Relaxed crystal structures

Ti2AlO (P63/mmc), relaxed in r2SCAN:
{"group": "P6_3/mmc", "cell": {"a": 2.892, "c": 14.132}, "sites": [["Ti", "4f", "1/3", "2/3", 0.5937], ["Al", "2c", "1/3", "2/3", 0.25], ["O", "2a", 0, 0, 0]]}

Ti3Tc2Cd (P4/mmm), relaxed in r2SCAN:
{"group": "P4/mmm", "cell": {"a": 3.151, "c": 9.759}, "sites": [["Ti", "1a", 0, 0, 0], ["Ti", "2g", 0, 0, 0.3009], ["Tc", "2h", 0.5, 0.5, 0.1616], ["Cd", "1d", 0.5, 0.5, 0.5]]}

Ti3ReTc2 (P4/mmm), relaxed in r2SCAN:
{"group": "P4/mmm", "cell": {"a": 3.093, "c": 9.299}, "sites": [["Ti", "1a", 0, 0, 0], ["Ti", "2g", 0, 0, 0.332], ["Tc", "2h", 0.5, 0.5, 0.1662], ["Re", "1d", 0.5, 0.5, 0.5]]}
